Relaxed structures: Fm-3m NaCl(100) on Pm-3m CsAu(110)

10 cells of NaCl(100) on 6 of CsAu(110), with [021] along [1-10]; the film is strained by +1.7% and −4.1% in the plane and +0.7% along its normal. The learned potential PET-MAD placed the film on the substrate, for up to three pairs of terminations. DFT then relaxed up to 6 Å on each side of the interface, with the rest of the substrate held and the rest of the film rigid, and the same atoms of each slab alone.

The interface (48 Au, 70 Cl, 48 Cs and 70 Na atoms), relaxed in r2SCAN+rVV10:
236
Lattice="0 11.907 0 -12.6293 0 0 0 0 56" pbc="T T F"
Cs -12.627 2.978 7.513
Cs -8.417 2.978 7.513
Cs -4.208 2.978 7.513
Cs -12.627 8.931 7.513
Cs -8.417 8.931 7.513
Cs -4.208 8.931 7.513
Au -10.528 0.001 7.694
Au -6.318 0.001 7.694
Au -2.108 0.001 7.694
Au -10.528 5.955 7.694
Au -6.318 5.955 7.694
Au -2.108 5.955 7.694
Au -10.528 2.978 10.471
Au -6.319 2.978 10.471
Au -2.109 2.978 10.471
Au -10.528 8.932 10.471
Au -6.319 8.932 10.471
Au -2.109 8.932 10.471
Cs -8.42 0.001 10.567
Cs -4.211 0.001 10.567
Cs -0.001 0.001 10.567
Cs -8.42 5.955 10.567
Cs -4.211 5.955 10.567
Cs -0.001 5.955 10.567
Au -10.524 0 13.488
Au -6.315 0 13.488
Au -2.105 0 13.488
Cs -8.419 2.977 13.488
Cs -4.21 2.977 13.488
Cs 0 2.977 13.488
Au -10.524 5.954 13.488
Au -6.315 5.954 13.488
Au -2.105 5.954 13.488
Cs -8.419 8.93 13.488
Cs -4.21 8.93 13.488
Cs 0 8.93 13.488
Cs -8.419 0 16.465
Cs -4.21 0 16.465
Cs 0 0 16.465
Au -10.524 2.977 16.465
Au -6.315 2.977 16.465
Au -2.105 2.977 16.465
Cs -8.419 5.954 16.465
Cs -4.21 5.954 16.465
Cs 0 5.954 16.465
Au -10.524 8.93 16.465
Au -6.315 8.93 16.465
Au -2.105 8.93 16.465
Au -10.524 0 19.442
Au -6.315 0 19.442
Au -2.105 0 19.442
Cs -8.419 2.977 19.442
Cs -4.21 2.977 19.442
Cs 0 2.977 19.442
Au -10.524 5.954 19.442
Au -6.315 5.954 19.442
Au -2.105 5.954 19.442
Cs -8.419 8.93 19.442
Cs -4.21 8.93 19.442
Cs 0 8.93 19.442
Cs -8.419 0 22.418
Cs -4.21 0 22.418
Cs 0 0 22.418
Au -10.524 2.977 22.418
Au -6.315 2.977 22.418
Au -2.105 2.977 22.418
Cs -8.419 5.954 22.418
Cs -4.21 5.954 22.418
Cs 0 5.954 22.418
Au -10.524 8.93 22.418
Au -6.315 8.93 22.418
Au -2.105 8.93 22.418
Au -2.113 5.942 25.318
Cs -8.395 2.945 25.387
Cs -12.613 2.958 25.401
Cs -4.184 2.965 25.38
Au -10.464 5.935 25.357
Au -6.37 5.938 25.363
Cs -8.445 8.933 25.384
Cs -4.237 8.921 25.404
Cs -0.021 8.914 25.38
Au -10.57 11.889 25.416
Au -6.27 11.9 25.418
Au -2.105 11.89 25.464
Cs -12.606 5.902 28.2
Cs -4.245 5.969 28.225
Au -10.42 2.937 28.327
Au -6.207 2.95 28.312
Au -2.09 3.044 28.346
Au -2.123 8.813 28.335
Au -10.608 8.893 28.312
Au -6.457 8.934 28.337
Cs -8.422 11.895 28.316
Cs -8.42 5.917 28.408
Cs -4.204 11.87 28.452
Cs 0.001 11.886 28.454
Cl -6.548 0.429 31.436
Na -5.33 2.893 31.361
Na -11.53 8.838 31.356
Cl -10.31 11.297 31.44
Na -1.564 3.974 31.498
Na -7.739 9.895 31.544
Cl -2.821 1.58 31.616
Na -9.117 1.816 31.604
Cl -7.824 4.157 31.612
Cl -4.009 5.299 31.564
Cl -0.221 6.42 31.556
Cl -9.043 7.553 31.604
Na -2.664 7.737 31.551
Cl -1.412 10.125 31.636
Cl -11.667 2.887 31.72
Cl -5.196 8.807 31.715
Na -10.373 5.213 31.827
Na -6.495 6.485 31.85
Na -0.235 0.56 31.939
Na -4.002 11.139 31.924
Na -6.557 0.506 34.389
Cl -9.072 1.688 34.399
Cl -5.295 2.877 34.353
Na -7.793 4.06 34.447
Cl -1.502 4.068 34.4
Na -3.998 5.25 34.416
Na -0.234 6.456 34.413
Cl -2.734 7.641 34.411
Na -9.074 7.651 34.442
Cl -11.57 8.832 34.353
Cl -7.792 10.021 34.38
Na -10.305 11.2 34.389
Cl -0.221 0.494 34.55
Na -2.785 1.711 34.452
Na -11.611 2.892 34.49
Cl -10.329 5.262 34.504
Cl -6.537 6.446 34.513
Na -5.259 8.819 34.489
Na -1.451 9.999 34.46
Cl -4.014 11.215 34.542
Cl -6.538 0.496 37.245
Na -0.223 0.496 37.245
Na -9.064 1.687 37.245
Cl -2.749 1.687 37.245
Cl -11.59 2.878 37.245
Na -5.275 2.878 37.245
Cl -7.801 4.069 37.245
Na -1.486 4.069 37.245
Na -10.327 5.259 37.245
Cl -4.012 5.259 37.245
Na -6.538 6.45 37.245
Cl -0.223 6.45 37.245
Cl -9.064 7.641 37.245
Na -2.749 7.641 37.245
Na -11.59 8.831 37.245
Cl -5.275 8.831 37.245
Na -7.801 10.022 37.245
Cl -1.486 10.022 37.245
Cl -10.327 11.213 37.245
Na -4.012 11.213 37.245
Na -6.538 0.496 40.04
Cl -0.223 0.496 40.04
Cl -9.064 1.687 40.04
Na -2.749 1.687 40.04
Na -11.59 2.878 40.04
Cl -5.275 2.878 40.04
Na -7.801 4.069 40.04
Cl -1.486 4.069 40.04
Cl -10.327 5.259 40.04
Na -4.012 5.259 40.04
Cl -6.538 6.45 40.04
Na -0.223 6.45 40.04
Na -9.064 7.641 40.04
Cl -2.749 7.641 40.04
Cl -11.59 8.831 40.04
Na -5.275 8.831 40.04
Cl -7.801 10.022 40.04
Na -1.486 10.022 40.04
Na -10.327 11.213 40.04
Cl -4.012 11.213 40.04
Cl -6.538 0.496 42.835
Na -0.223 0.496 42.835
Na -9.064 1.687 42.835
Cl -2.749 1.687 42.835
Cl -11.59 2.878 42.835
Na -5.275 2.878 42.835
Cl -7.801 4.069 42.835
Na -1.486 4.069 42.835
Na -10.327 5.259 42.835
Cl -4.012 5.259 42.835
Na -6.538 6.45 42.835
Cl -0.223 6.45 42.835
Cl -9.064 7.641 42.835
Na -2.749 7.641 42.835
Na -11.59 8.831 42.835
Cl -5.275 8.831 42.835
Na -7.801 10.022 42.835
Cl -1.486 10.022 42.835
Cl -10.327 11.213 42.835
Na -4.012 11.213 42.835
Na -6.527 0.5 45.647
Cl -0.22 0.499 45.617
Cl -9.061 1.689 45.617
Na -2.738 1.691 45.647
Na -11.579 2.882 45.647
Cl -5.272 2.88 45.617
Na -7.79 4.073 45.647
Cl -1.483 4.071 45.617
Cl -10.324 5.262 45.617
Na -4.001 5.263 45.647
Cl -6.535 6.452 45.617
Na -0.212 6.454 45.647
Na -9.053 7.645 45.647
Cl -2.746 7.643 45.617
Cl -11.587 8.834 45.617
Na -5.264 8.835 45.647
Cl -7.798 10.024 45.617
Na -1.475 10.026 45.647
Na -10.316 11.217 45.647
Cl -4.009 11.215 45.617
Na -0.219 0.495 48.366
Na -9.059 1.686 48.366
Na -5.27 2.877 48.366
Na -1.482 4.068 48.366
Na -10.322 5.258 48.366
Na -6.533 6.449 48.366
Na -2.744 7.64 48.366
Na -11.585 8.83 48.366
Na -7.796 10.021 48.366
Na -4.007 11.212 48.366
Cl -6.534 0.495 48.478
Cl -2.745 1.686 48.478
Cl -11.586 2.876 48.478
Cl -7.797 4.067 48.478
Cl -4.008 5.258 48.478
Cl -0.22 6.448 48.478
Cl -9.06 7.639 48.478
Cl -5.271 8.83 48.478
Cl -1.482 10.021 48.478
Cl -10.323 11.211 48.478

The strained slab of Fm-3m NaCl(100) alone (70 Cl and 70 Na atoms), relaxed in r2SCAN+rVV10:
140
Lattice="0 11.907 0 -12.6293 0 0 0 0 30.24" pbc="T T F"
Cl -6.539 0.488 6.686
Cl -2.749 1.68 6.69
Cl -11.592 2.87 6.686
Cl -7.801 4.061 6.688
Cl -4.012 5.253 6.686
Cl -0.223 6.443 6.691
Cl -9.064 7.634 6.688
Cl -5.276 8.824 6.689
Cl -1.487 10.016 6.687
Cl -10.328 11.204 6.691
Na -0.223 0.488 6.802
Na -9.067 1.679 6.8
Na -5.273 2.87 6.8
Na -1.485 4.062 6.802
Na -10.325 5.251 6.799
Na -6.536 6.443 6.802
Na -2.744 7.634 6.8
Na -11.59 8.823 6.8
Na -7.801 10.015 6.801
Na -4.012 11.207 6.798
Na -6.538 0.488 9.504
Cl -0.226 0.49 9.543
Cl -9.067 1.68 9.541
Na -2.75 1.68 9.506
Na -11.593 2.87 9.504
Cl -5.279 2.871 9.54
Na -7.803 4.061 9.509
Cl -1.49 4.062 9.54
Cl -10.331 5.253 9.54
Na -4.014 5.252 9.503
Cl -6.543 6.442 9.543
Na -0.224 6.442 9.507
Na -9.068 7.637 9.498
Cl -2.754 7.634 9.542
Cl -11.594 8.826 9.54
Na -5.274 8.823 9.501
Cl -7.803 10.015 9.542
Na -1.488 10.016 9.503
Na -10.328 11.204 9.508
Cl -4.015 11.206 9.539
Cl -6.543 0.492 12.321
Na -0.229 0.492 12.321
Na -9.069 1.683 12.321
Cl -2.755 1.683 12.321
Cl -11.595 2.874 12.321
Na -5.28 2.874 12.321
Cl -7.806 4.065 12.321
Na -1.492 4.065 12.321
Na -10.332 5.255 12.321
Cl -4.018 5.255 12.321
Na -6.543 6.446 12.321
Cl -0.229 6.446 12.321
Cl -9.069 7.637 12.321
Na -2.755 7.637 12.321
Na -11.595 8.827 12.321
Cl -5.28 8.827 12.321
Na -7.806 10.018 12.321
Cl -1.492 10.018 12.321
Cl -10.332 11.209 12.321
Na -4.018 11.209 12.321
Na -6.543 0.492 15.117
Cl -0.229 0.492 15.117
Cl -9.069 1.683 15.117
Na -2.755 1.683 15.117
Na -11.595 2.874 15.117
Cl -5.28 2.874 15.117
Na -7.806 4.065 15.117
Cl -1.492 4.065 15.117
Cl -10.332 5.255 15.117
Na -4.018 5.255 15.117
Cl -6.543 6.446 15.117
Na -0.229 6.446 15.117
Na -9.069 7.637 15.117
Cl -2.755 7.637 15.117
Cl -11.595 8.827 15.117
Na -5.28 8.827 15.117
Cl -7.806 10.018 15.117
Na -1.492 10.018 15.117
Na -10.332 11.209 15.117
Cl -4.018 11.209 15.117
Cl -6.543 0.492 17.912
Na -0.229 0.492 17.912
Na -9.069 1.683 17.912
Cl -2.755 1.683 17.912
Cl -11.595 2.874 17.912
Na -5.28 2.874 17.912
Cl -7.806 4.065 17.912
Na -1.492 4.065 17.912
Na -10.332 5.255 17.912
Cl -4.018 5.255 17.912
Na -6.543 6.446 17.912
Cl -0.229 6.446 17.912
Cl -9.069 7.637 17.912
Na -2.755 7.637 17.912
Na -11.595 8.827 17.912
Cl -5.28 8.827 17.912
Na -7.806 10.018 17.912
Cl -1.492 10.018 17.912
Cl -10.332 11.209 17.912
Na -4.018 11.209 17.912
Na -6.532 0.497 20.724
Cl -0.226 0.495 20.694
Cl -9.066 1.686 20.694
Na -2.743 1.687 20.724
Na -11.584 2.878 20.724
Cl -5.277 2.876 20.694
Na -7.795 4.069 20.724
Cl -1.489 4.067 20.694
Cl -10.329 5.258 20.694
Na -4.006 5.259 20.724
Cl -6.54 6.448 20.694
Na -0.217 6.45 20.724
Na -9.058 7.641 20.724
Cl -2.752 7.639 20.694
Cl -11.592 8.83 20.694
Na -5.269 8.832 20.724
Cl -7.803 10.021 20.694
Na -1.48 10.022 20.724
Na -10.321 11.213 20.724
Cl -4.014 11.211 20.694
Na -0.224 0.492 23.443
Na -9.064 1.682 23.443
Na -5.276 2.873 23.443
Na -1.487 4.064 23.443
Na -10.327 5.254 23.443
Na -6.538 6.445 23.443
Na -2.75 7.636 23.443
Na -11.59 8.826 23.443
Na -7.801 10.017 23.443
Na -4.013 11.208 23.443
Cl -6.54 0.491 23.554
Cl -2.751 1.682 23.554
Cl -11.591 2.873 23.554
Cl -7.802 4.063 23.554
Cl -4.014 5.254 23.554
Cl -0.225 6.445 23.554
Cl -9.065 7.635 23.554
Cl -5.277 8.826 23.554
Cl -1.488 10.017 23.554
Cl -10.328 11.207 23.554
